Relaxed structures: Pnma SrHfO3(001) on P42/mnm CoF2(100)

1 cell of SrHfO3(001) on 3 of CoF2(100), with [100] along [01-1]; the film is strained by −1.7% and −4.5% in the plane and +2.3% along its normal. The learned potential PET-MAD placed the film on the substrate, for up to three pairs of terminations. DFT then relaxed up to 6 Å on each side of the interface, with the rest of the substrate held and the rest of the film rigid, and the same atoms of each slab alone.

The interface (24 Co, 48 F, 14 Hf, 42 O and 14 Sr atoms), relaxed in r2SCAN+rVV10:
142
Lattice="3.1789 4.6316 0 -6.3578 4.6316 0 0 0 51.84" pbc="T T F"
F -0.003 1.695 6.56
F -3.181 6.327 6.56
F -0.003 6.327 6.56
Co -1.591 2.273 7.516
Co -4.77 6.904 7.516
Co -1.591 6.904 7.516
F -3.179 3.332 8.392
F 0 3.332 8.392
F -3.179 7.963 8.392
F -4.769 5.594 9.012
F -1.59 5.594 9.012
F 1.589 5.594 9.012
Co -0.001 0.003 9.893
Co -3.179 4.634 9.893
Co -0.001 4.634 9.893
F -4.77 3.704 10.792
F -1.591 3.704 10.792
F 1.588 3.704 10.792
F 0 1.393 11.328
F -3.179 6.025 11.328
F 0 6.025 11.328
Co -1.589 2.316 12.233
Co 1.589 2.316 12.233
Co -1.589 6.947 12.233
F -3.179 3.226 13.144
F 0 3.226 13.144
F -3.179 7.858 13.144
F -4.768 5.542 13.639
F -1.589 5.542 13.639
F 1.589 5.542 13.639
Co 0 0 14.549
Co -3.179 4.632 14.549
Co 0 4.632 14.549
F -4.768 3.721 15.46
F -1.589 3.721 15.46
F 1.589 3.721 15.46
F 0 1.405 15.955
F -3.179 6.037 15.955
F 0 6.037 15.955
Co -1.589 2.316 16.865
Co 1.589 2.316 16.865
Co -1.589 6.947 16.865
F -3.179 3.226 17.775
F 0 3.226 17.775
F -3.179 7.858 17.775
F -4.768 5.542 18.271
F -1.589 5.542 18.271
F 1.589 5.542 18.271
Co 0 0 19.181
Co -3.179 4.632 19.181
Co 0 4.632 19.181
F -4.759 3.696 20.089
F -1.6 3.702 20.083
F 1.595 3.718 20.085
F 0.014 1.409 20.576
F -0.024 6.025 20.632
F -3.171 5.977 20.677
Co -1.604 2.285 21.502
Co 1.589 2.333 21.521
Co -1.567 6.961 21.55
F -0.05 3.238 22.32
F -3.133 7.892 22.355
F -3.152 3.269 22.523
F -4.894 5.497 22.921
F 1.612 5.512 22.906
F -1.527 5.562 23.04
Co -3.221 4.829 23.735
Co 0.033 4.46 23.867
Co 3.138 4.608 23.931
F 1.666 3.352 24.316
F -1.97 7.808 25.043
F 0.384 6.053 25.122
O -3.553 5.517 25.438
O -0.756 3.625 25.464
O -0.117 0.704 25.899
Hf -1.493 2.159 26.572
Sr 1.621 3.178 26.623
Sr -1.486 5.689 26.617
Hf -4.701 4.444 26.658
O -3.177 3.185 27.121
O 1.017 5.265 27.962
O -2.644 7.939 28.014
O -0.527 2.853 28.224
O -4.374 5.703 28.192
O -1.653 5.405 29.074
Hf 0.033 4.368 29.538
Sr -0.055 0.813 29.576
Sr -3.089 3.264 29.591
Hf -3.157 6.683 29.574
O 1.657 3.27 30.068
O 0.619 5.825 30.891
O -2.021 7.709 30.941
O -3.619 5.411 31.144
O -0.954 3.509 31.189
O 0.059 0.935 32.025
Hf -1.571 2.033 32.509
Sr 1.554 3.108 32.525
Hf -4.749 4.35 32.508
Sr -1.515 5.589 32.492
O -3.195 3.14 32.99
O 0.993 5.188 33.826
O -2.699 7.92 33.872
O -0.598 2.874 34.136
O -4.289 5.605 34.09
O -1.605 5.456 34.972
Sr -0.035 0.793 35.438
Sr -3.104 3.274 35.472
Hf 0.019 4.349 35.455
Hf -3.159 6.666 35.455
O 1.648 3.249 35.936
O 0.635 5.825 36.774
O -2.03 7.728 36.818
O -3.619 5.411 37.036
O -0.954 3.509 37.081
O 0.059 0.935 37.918
Hf -1.571 2.033 38.402
Sr 1.554 3.108 38.418
Hf -4.749 4.35 38.401
Sr -1.515 5.589 38.384
O -3.195 3.14 38.882
O 0.993 5.188 39.719
O -2.699 7.92 39.764
O -0.598 2.874 40.029
O -4.289 5.605 39.983
O -1.617 5.445 40.899
Sr -3.092 3.291 41.319
Sr -0.019 0.802 41.386
Hf 0.012 4.322 41.361
Hf -3.187 6.651 41.367
O 1.726 3.361 41.859
O 0.702 5.882 42.572
O -1.965 7.765 42.627
O -3.8 5.469 42.92
O -0.884 3.418 42.966
Hf -1.77 1.89 44.289
Sr 1.473 3.103 44.339
Hf -4.851 4.112 44.306
O 0.107 1.031 44.358
Sr -1.678 5.434 44.382
O -3.012 3.434 44.856
O 0.527 5.105 45.247
O -2.724 7.442 45.261

The strained slab of Pnma SrHfO3(001) alone (14 Hf, 42 O and 14 Sr atoms), relaxed in r2SCAN+rVV10:
70
Lattice="3.1789 4.6316 0 -6.3578 4.6316 0 0 0 33.6" pbc="T T F"
O -0.477 3.584 7.012
O -3.592 5.883 6.997
O -0.125 0.626 7.404
O -3.229 3.054 7.913
Sr 1.726 3.26 7.89
Hf -4.644 4.587 7.949
Sr -1.422 5.595 7.908
Hf -1.363 2.171 7.965
O 0.928 5.296 9.301
O -2.493 7.872 9.356
O -4.362 5.598 9.612
O -0.633 2.811 9.672
O -1.694 5.318 10.378
Sr -0.045 0.768 10.932
Sr -3.122 3.248 10.866
Hf 0.024 4.368 10.899
Hf -3.128 6.668 10.894
O 1.669 3.261 11.354
O 0.601 5.828 12.23
O -2.011 7.687 12.284
O -0.951 3.499 12.532
O -3.617 5.401 12.487
O 0.062 0.925 13.369
Sr -1.512 5.578 13.835
Hf -1.568 2.023 13.852
Sr 1.556 3.098 13.869
Hf -4.747 4.34 13.851
O -3.192 3.13 14.333
O 0.996 5.178 15.17
O -2.696 7.91 15.215
O -4.286 5.594 15.434
O -0.595 2.864 15.479
O -1.602 5.446 16.315
Sr -0.033 0.783 16.782
Sr -3.102 3.263 16.815
Hf 0.022 4.339 16.798
Hf -3.157 6.656 16.798
O 1.65 3.239 17.28
O 0.637 5.815 18.117
O -2.028 7.718 18.161
O -0.951 3.499 18.425
O -3.617 5.401 18.38
O 0.062 0.925 19.261
Hf -1.568 2.023 19.745
Hf -4.747 4.34 19.744
Sr -1.512 5.578 19.728
Sr 1.556 3.098 19.761
O -3.192 3.13 20.226
O 0.996 5.178 21.063
O -2.696 7.91 21.108
O -4.286 5.594 21.326
O -0.595 2.864 21.372
O -1.615 5.435 22.243
Sr -0.016 0.792 22.73
Sr -3.09 3.281 22.663
Hf 0.014 4.312 22.705
Hf -3.184 6.641 22.711
O 1.728 3.351 23.203
O 0.704 5.872 23.916
O -1.963 7.755 23.971
O -0.881 3.408 24.309
O -3.797 5.459 24.263
Hf -1.767 1.879 25.633
Hf -4.849 4.102 25.65
O 0.11 1.02 25.701
Sr 1.476 3.093 25.683
Sr -1.676 5.424 25.726
O -3.009 3.423 26.199
O 0.53 5.094 26.59
O -2.722 7.432 26.604

The interface (24 Co, 48 F, 14 Hf, 42 O and 14 Sr atoms), relaxed in r2SCAN+rVV10:
142
Lattice="3.1789 4.6316 0 -6.3578 4.6316 0 0 0 53.76" pbc="T T F"
F -0.003 1.695 7.392
F -3.181 6.327 7.392
F -0.003 6.327 7.392
Co -1.591 2.273 8.348
Co -4.77 6.904 8.348
Co -1.591 6.904 8.348
F -3.179 3.332 9.224
F 0 3.332 9.224
F -3.179 7.963 9.224
F -4.769 5.594 9.844
F -1.59 5.594 9.844
F 1.589 5.594 9.844
Co -0.001 0.003 10.725
Co -3.179 4.634 10.725
Co -0.001 4.634 10.725
F -4.77 3.704 11.624
F -1.591 3.704 11.624
F 1.588 3.704 11.624
F 0 1.393 12.16
F -3.179 6.025 12.16
F 0 6.025 12.16
Co -1.589 2.316 13.066
Co 1.589 2.316 13.066
Co -1.589 6.947 13.066
F -3.179 3.226 13.976
F 0 3.226 13.976
F -3.179 7.858 13.976
F -4.768 5.542 14.471
F -1.589 5.542 14.471
F 1.589 5.542 14.471
Co 0 0 15.381
Co -3.179 4.632 15.381
Co 0 4.632 15.381
F -4.768 3.721 16.292
F -1.589 3.721 16.292
F 1.589 3.721 16.292
F 0 1.405 16.787
F -3.179 6.037 16.787
F 0 6.037 16.787
Co -1.589 2.316 17.697
Co 1.589 2.316 17.697
Co -1.589 6.947 17.697
F -3.179 3.226 18.607
F 0 3.226 18.607
F -3.179 7.858 18.607
F -4.768 5.542 19.103
F -1.589 5.542 19.103
F 1.589 5.542 19.103
Co 0 0 20.013
Co -3.179 4.632 20.013
Co 0 4.632 20.013
F -4.755 3.712 20.927
F -1.591 3.691 20.925
F 1.584 3.733 20.913
F 0.039 1.41 21.449
F -3.181 6.062 21.406
F -0.004 5.966 21.492
Co -1.543 2.274 22.333
Co 1.616 2.369 22.358
Co -1.628 6.953 22.373
F -3.137 3.114 23.212
F -3.206 7.991 23.181
F 0.028 3.258 23.336
F -1.725 5.439 23.716
F -4.645 5.598 23.755
F 1.707 5.613 23.891
Co -3.24 4.491 24.601
Co 0.008 4.79 24.588
Co -6.218 4.699 24.791
F -1.618 8.02 25.215
F 1.797 3.727 25.907
F -2.53 3.619 26.242
O -0.388 5.566 26.181
O 0.659 0.963 26.435
Sr -1.567 1.26 27.484
Hf 1.527 2.376 27.579
O -2.969 6.198 27.559
Sr -4.743 3.625 27.701
Hf -1.476 4.821 27.679
O -0.261 3.233 27.85
O 2.239 3.923 28.859
O -0.416 5.78 29.043
O -2.503 3.831 29.202
O -5.26 5.96 29.28
O -1.788 7.921 30.188
Hf 0.029 0.087 30.538
Sr 0.068 3.583 30.479
Hf -3.176 2.463 30.579
Sr -3.162 5.88 30.606
O -1.443 1.45 30.857
O -3.901 7.989 31.894
O -0.998 5.955 31.979
O -2.723 3.676 32.147
O -5.389 5.578 32.192
O -0.043 3.521 33.028
Sr -1.538 1.347 33.528
Hf 1.586 2.422 33.512
Hf -1.593 4.737 33.511
Sr -1.648 8.13 33.495
O -3.147 5.947 33.993
O 2.201 3.899 34.83
O -0.464 5.798 34.875
O 0.614 1.582 35.139
O -2.053 3.483 35.093
O -4.737 3.631 35.975
Sr 0.051 3.662 36.441
Hf -0.003 0.106 36.458
Hf -3.183 2.421 36.458
Sr -3.238 5.814 36.475
O -1.632 1.207 36.939
O -1.133 5.991 37.821
O -3.798 7.894 37.777
O -2.723 3.676 38.039
O -5.389 5.578 38.084
O -0.043 3.521 38.921
Sr -1.538 1.347 39.421
Hf 1.586 2.422 39.405
Hf -1.593 4.737 39.404
Sr -1.648 8.13 39.387
O -3.147 5.947 39.885
O 2.201 3.899 40.722
O -0.464 5.798 40.767
O 0.614 1.582 41.032
O -2.053 3.483 40.986
O -4.774 3.58 41.862
Sr -3.182 5.85 42.326
Hf 0.027 0.141 42.364
Hf -3.199 2.405 42.36
Sr 0.029 3.644 42.383
O -1.621 1.223 42.821
O -3.902 7.856 43.543
O -2.608 3.871 43.679
O -0.993 6.081 43.917
O -5.427 5.588 44.034
O -0.021 3.55 45.132
Sr -1.586 1.259 45.293
Hf 1.762 2.569 45.255
Hf -1.793 4.548 45.31
Sr -4.779 3.533 45.446
O -3.153 5.921 45.851
O -2.602 3.121 46.347
O 2.566 4.008 46.28

The strained slab of Pnma SrHfO3(001) alone (14 Hf, 42 O and 14 Sr atoms), relaxed in r2SCAN+rVV10:
70
Lattice="3.1789 4.6316 0 -6.3578 4.6316 0 0 0 33.6" pbc="T T F"
O -0.588 6.349 6.931
O -5.747 5.476 6.964
O -0.014 3.566 7.407
Sr -1.579 1.302 7.816
Hf 1.42 2.274 7.985
Sr -4.774 3.591 7.967
Hf -1.394 4.918 7.951
O -3.17 5.9 8.125
O 2.258 3.873 9.219
O -2.181 3.373 9.328
O -0.612 5.602 9.6
O 0.708 1.617 9.687
O -4.722 3.64 10.431
Hf -0.017 0.076 10.891
Hf -3.16 2.437 10.899
Sr 0.018 3.613 10.924
Sr -3.201 5.829 10.871
O -1.586 1.259 11.378
O -3.799 7.891 12.199
O -1.119 6.043 12.314
O -2.708 3.683 12.478
O -5.374 5.585 12.523
O -0.028 3.527 13.359
Hf 1.601 2.429 13.843
Sr -4.812 3.506 13.826
Hf -1.578 4.744 13.842
Sr -1.523 1.354 13.859
O -3.132 5.954 14.324
O 2.216 3.906 15.16
O -0.449 5.805 15.206
O -2.038 3.49 15.424
O 0.629 1.589 15.47
O -4.722 3.638 16.306
Hf 0.011 0.113 16.789
Hf -3.168 2.428 16.789
Sr 0.066 3.669 16.772
Sr -3.223 5.821 16.806
O -1.617 1.214 17.27
O -3.783 7.901 18.108
O -1.118 5.998 18.152
O -2.708 3.683 18.37
O -5.374 5.585 18.415
O -0.028 3.527 19.252
Hf 1.601 2.429 19.736
Sr -4.812 3.506 19.718
Hf -1.578 4.744 19.735
Sr -1.523 1.354 19.752
O -3.132 5.954 20.216
O 2.216 3.906 21.053
O -0.449 5.805 21.098
O -2.038 3.49 21.317
O 0.629 1.589 21.363
O -4.759 3.587 22.193
Hf 0.042 0.148 22.695
Hf -3.184 2.412 22.691
Sr 0.044 3.651 22.714
Sr -3.167 5.857 22.657
O -1.606 1.23 23.152
O -3.887 7.863 23.874
O -2.593 3.878 24.01
O -0.978 6.088 24.248
O -5.412 5.595 24.365
O -0.006 3.557 25.463
Sr -1.571 1.266 25.624
Hf -1.778 4.555 25.64
Hf -4.581 7.207 25.586
Sr -4.764 3.54 25.777
O -3.138 5.928 26.182
O 2.581 4.015 26.611
O -2.587 3.128 26.678
